Relaxed structures from a DFT study of H2O adsorbed on GaN(0001), with three F for every four top Ga atoms

They can include metastable forms and reference structures, such as a clean host or a free molecule. Learned potentials proposed many of the starting structures, and made any amorphous part.

A slab (F9Ga48H11N48O), relaxed in r2SCAN+rVV10 with the first 57 atoms held:
117
Lattice="11.0056 0 0 -5.5028 9.5311 0 0 0 28" pbc="T T F"
H 1.827 0.012 5
H -0.903 1.589 5
H 1.827 3.165 5
H 7.33 3.189 5
H 4.599 4.766 5
H 7.33 6.342 5
H 1.827 6.366 5
H -0.903 7.943 5
H 1.827 9.519 5
N 7.339 0.003 6.02
N 4.586 1.589 5.953
N 10.085 1.589 6.02
N 1.836 3.18 6.02
N 7.339 3.174 6.02
N -0.917 4.766 5.953
N 4.582 4.766 6.02
N -3.667 6.357 6.02
N 1.836 6.351 6.02
N -0.921 7.943 6.02
N 4.586 7.943 5.953
N -3.667 9.528 6.02
Ga 3.708 0.068 6.603
Ga 0.917 1.589 6.64
Ga 6.341 1.589 6.603
Ga 3.708 3.109 6.603
Ga -1.795 3.245 6.603
Ga 0.839 4.766 6.603
Ga 6.42 4.766 6.64
Ga -1.795 6.286 6.603
Ga 3.708 6.422 6.603
Ga 0.917 7.943 6.64
Ga 6.341 7.943 6.603
Ga 3.708 9.463 6.603
N 3.668 0 8.559
N 9.171 0 8.559
N 0.917 1.589 8.559
N 6.42 1.589 8.559
N -1.834 3.177 8.559
N 3.668 3.177 8.559
N 0.917 4.766 8.559
N 6.42 4.766 8.559
N -1.834 6.354 8.559
N 3.668 6.354 8.559
N -4.586 7.943 8.559
N 0.917 7.943 8.559
Ga 1.834 0 9.197
Ga 7.337 0 9.197
Ga -0.917 1.589 9.197
Ga 4.586 1.589 9.197
Ga 1.834 3.177 9.197
Ga 7.337 3.177 9.197
Ga -0.917 4.766 9.197
Ga 4.586 4.766 9.197
Ga -3.668 6.354 9.197
Ga 1.834 6.354 9.197
Ga -0.917 7.943 9.197
Ga 4.586 7.943 9.197
N 4.609 1.606 11.105
N 1.808 3.156 11.114
N 7.328 3.172 11.139
N -0.942 4.764 11.119
N 4.597 4.78 11.12
N 7.323 6.372 11.142
N -0.897 7.93 11.138
N 1.84 0.011 11.15
N 10.095 1.575 11.158
N 1.848 6.357 11.155
N 4.599 7.95 11.171
N 1.817 9.516 11.18
Ga 3.7 0.021 11.724
Ga 3.658 3.184 11.692
Ga 0.896 4.753 11.72
Ga 0.919 1.581 11.84
Ga 6.411 1.593 11.83
Ga 9.161 3.169 11.777
Ga 6.427 4.772 11.79
Ga -1.85 6.354 11.772
Ga 3.694 6.352 11.804
Ga 0.915 7.918 11.85
Ga -4.569 7.965 11.847
Ga 3.657 9.526 11.827
N 3.799 0.064 13.612
N 3.621 3.209 13.571
N 0.855 4.724 13.626
N 9.146 3.167 13.705
N 6.43 4.789 13.719
N -1.858 6.351 13.705
N 0.937 1.586 13.842
N 6.395 1.605 13.802
N 3.719 6.329 13.779
N -4.531 8.016 13.831
N 3.638 9.524 13.784
N 0.908 7.842 13.887
Ga 1.876 3.232 14.323
Ga 4.6 4.671 14.336
Ga -0.945 4.759 14.298
Ga 1.878 6.181 14.313
Ga -1.004 7.955 14.315
Ga 2.056 0.045 14.431
Ga 10.072 1.593 14.37
Ga 4.525 1.723 14.38
Ga 7.316 3.2 14.383
Ga -3.661 6.38 14.422
Ga 4.61 7.961 14.414
Ga 1.8 9.516 14.441
F 2.975 1.503 15.634
F 2.418 4.704 15.629
F 5.063 3.384 15.677
F -2.314 8.27 15.696
F 9.899 1.823 16.14
F -0.766 4.889 16.059
F 7.254 5.885 16.145
F 6.973 0.035 16.173
F 4.536 7.842 16.167
O 7.726 3.321 16.269
H 8.607 2.933 16.49
H 7.678 4.268 16.545
